Relaxed structures: RuRh2Ga3

One point defect at a time was put into RuRh2Ga3: Ga vacancy (next to 7 Rh and 1 Ru); Ru vacancy; Rh vacancy (site 3 of 3). The perfect cell has 36 atoms. Its lattice was held, and the atoms relaxed.

RuRh2Ga3 (P-3m1), relaxed in PBEsol:
{"group": "P-3m1", "cell": {"a": 4.225, "c": 10.36}, "sites": [["Ga", "2c", 0, 0, 0.2482], ["Ga", "2d", "1/3", "2/3", 0.4149], ["Ga", "2d", "1/3", "2/3", 0.9167], ["Rh", "1a", 0, 0, 0], ["Rh", "1b", 0, 0, 0.5], ["Rh", "2d", "1/3", "2/3", 0.6634], ["Ru", "2d", "1/3", "2/3", 0.1682]]}

A neutral Ga vacancy (next to 7 Rh and 1 Ru) in RuRh2Ga3 (P-3m1), 36-atom cell, relaxed in r2SCAN:
{"group": "P31m", "cell": {"a": 7.339, "c": 10.387}, "sites": [["Ga", "1a", 0, 0, 0.0828], ["Ga", "2b", "1/3", "2/3", 0.0831], ["Ga", "2b", "1/3", "2/3", 0.5849], ["Ga", "3c", 0, 0.3254, 0.4207], ["Ga", "3c", 0, 0.3341, 0.9161], ["Ga", "3c", 0, 0.6664, 0.2492], ["Ga", "3c", 0, 0.6741, 0.746], ["Rh", "1a", 0, 0, 0.332], ["Rh", "2b", "1/3", "2/3", 0.3348], ["Rh", "3c", 0, 0.3358, 0.6661], ["Rh", "3c", 0, 0.6626, 0.498], ["Rh", "3c", 0, 0.6658, 0.9998], ["Ru", "1a", 0, 0, 0.8364], ["Ru", "2b", "1/3", "2/3", 0.833], ["Ru", "3c", 0, 0.3342, 0.1681]]}

A neutral Ga vacancy (next to 7 Rh and 1 Ru) in RuRh2Ga3 (P-3m1), 36-atom cell, relaxed in PBEsol:
{"group": "P31m", "cell": {"a": 7.318, "c": 10.36}, "sites": [["Ga", "1a", 0, 0, 0.0829], ["Ga", "2b", "1/3", "2/3", 0.0831], ["Ga", "2b", "1/3", "2/3", 0.5848], ["Ga", "3c", 0, 0.3256, 0.4207], ["Ga", "3c", 0, 0.334, 0.916], ["Ga", "3c", 0, 0.6665, 0.2493], ["Ga", "3c", 0, 0.6738, 0.746], ["Rh", "1a", 0, 0, 0.3322], ["Rh", "2b", "1/3", "2/3", 0.3349], ["Rh", "3c", 0, 0.3354, 0.666], ["Rh", "3c", 0, 0.6629, 0.4981], ["Rh", "3c", 0, 0.6658, 0.9996], ["Ru", "1a", 0, 0, 0.8362], ["Ru", "2b", "1/3", "2/3", 0.833], ["Ru", "3c", 0, 0.3343, 0.1682]]}

A neutral Ru vacancy in RuRh2Ga3 (P-3m1), 36-atom cell, relaxed in r2SCAN:
{"group": "P31m", "cell": {"a": 7.339, "c": 10.387}, "sites": [["Ga", "1a", 0, 0, 0.0771], ["Ga", "1a", 0, 0, 0.5909], ["Ga", "2b", "1/3", "2/3", 0.0831], ["Ga", "2b", "1/3", "2/3", 0.5849], ["Ga", "3c", 0, 0.3276, 0.9151], ["Ga", "3c", 0, 0.3334, 0.4143], ["Ga", "3c", 0, 0.6658, 0.2484], ["Ga", "3c", 0, 0.6728, 0.7542], ["Rh", "1a", 0, 0, 0.3374], ["Rh", "2b", "1/3", "2/3", 0.3366], ["Rh", "3c", 0, 0.3306, 0.6645], ["Rh", "3c", 0, 0.6658, 0.999], ["Rh", "3c", 0, 0.6698, 0.5017], ["Ru", "2b", "1/3", "2/3", 0.8308], ["Ru", "3c", 0, 0.328, 0.1667]]}

A neutral Ru vacancy in RuRh2Ga3 (P-3m1), 36-atom cell, relaxed in PBEsol:
{"group": "P31m", "cell": {"a": 7.318, "c": 10.36}, "sites": [["Ga", "1a", 0, 0, 0.0768], ["Ga", "1a", 0, 0, 0.5912], ["Ga", "2b", "1/3", "2/3", 0.0833], ["Ga", "2b", "1/3", "2/3", 0.5848], ["Ga", "3c", 0, 0.327, 0.9148], ["Ga", "3c", 0, 0.3335, 0.4144], ["Ga", "3c", 0, 0.6658, 0.2486], ["Ga", "3c", 0, 0.6734, 0.7543], ["Rh", "1a", 0, 0, 0.3371], ["Rh", "2b", "1/3", "2/3", 0.3364], ["Rh", "3c", 0, 0.3315, 0.6645], ["Rh", "3c", 0, 0.6654, 0.9992], ["Rh", "3c", 0, 0.6699, 0.5017], ["Ru", "2b", "1/3", "2/3", 0.8312], ["Ru", "3c", 0, 0.3282, 0.1664]]}

A neutral Rh vacancy (site 3 of 3) in RuRh2Ga3 (P-3m1), 36-atom cell, relaxed in r2SCAN:
{"group": "P31m", "cell": {"a": 7.339, "c": 10.387}, "sites": [["Ga", "1a", 0, 0, 0.0914], ["Ga", "1a", 0, 0, 0.5795], ["Ga", "2b", "1/3", "2/3", 0.0836], ["Ga", "2b", "1/3", "2/3", 0.5852], ["Ga", "3c", 0, 0.3222, 0.4117], ["Ga", "3c", 0, 0.3334, 0.9159], ["Ga", "3c", 0, 0.6662, 0.752], ["Ga", "3c", 0, 0.6761, 0.2511], ["Rh", "2b", "1/3", "2/3", 0.3374], ["Rh", "3c", 0, 0.3288, 0.6618], ["Rh", "3c", 0, 0.6652, 0.4996], ["Rh", "3c", 0, 0.6699, 0.0013], ["Ru", "1a", 0, 0, 0.8328], ["Ru", "2b", "1/3", "2/3", 0.8314], ["Ru", "3c", 0, 0.3357, 0.1682]]}

A neutral Rh vacancy (site 3 of 3) in RuRh2Ga3 (P-3m1), 36-atom cell, relaxed in PBEsol:
{"group": "P31m", "cell": {"a": 7.318, "c": 10.36}, "sites": [["Ga", "1a", 0, 0, 0.0916], ["Ga", "1a", 0, 0, 0.579], ["Ga", "2b", "1/3", "2/3", 0.0836], ["Ga", "2b", "1/3", "2/3", 0.5852], ["Ga", "3c", 0, 0.3217, 0.4117], ["Ga", "3c", 0, 0.3334, 0.9159], ["Ga", "3c", 0, 0.6663, 0.7519], ["Ga", "3c", 0, 0.6764, 0.2513], ["Rh", "2b", "1/3", "2/3", 0.3373], ["Rh", "3c", 0, 0.3289, 0.6617], ["Rh", "3c", 0, 0.6645, 0.4996], ["Rh", "3c", 0, 0.67, 0.0015], ["Ru", "1a", 0, 0, 0.8326], ["Ru", "2b", "1/3", "2/3", 0.8315], ["Ru", "3c", 0, 0.3362, 0.1681]]}
